Relaxed point defects in La2CuO4 (Cmce)

Each is one defect in a periodic cell, named by the atoms that it adds and removes. Nearby atoms may have rearranged, and its site needn't be the most stable one. Unless it was free, the lattice is the bulk crystal's, which may come from another functional.

One interstitial O atom (Cu2La4O9), relaxed in r2SCAN with the lattice free:
15
Lattice="-2.9084 -6.1174 -0.005 -11.6344 -12.2352 -0.0098 -11.6343 -12.2394 -5.4989" pbc="T T T"
La -20.334 -22.771 -5.439
La -17.477 -20.159 -5.431
O -10.342 -12.196 -4.224
O -13.08 -15.342 -4.13
O -16.159 -18.488 -4.036
La -14.568 -16.643 -2.835
La -11.608 -14.031 -2.826
Cu -8.726 -12.23 -2.687
O -17.878 -20.288 -2.599
O -8.272 -10.339 -2.567
O -10.061 -11.924 -1.462
O -15.878 -18.756 -1.309
O -11.181 -14.224 -0.199
O -3.335 -4.274 -0.167
Cu -11.635 -12.333 -0.08
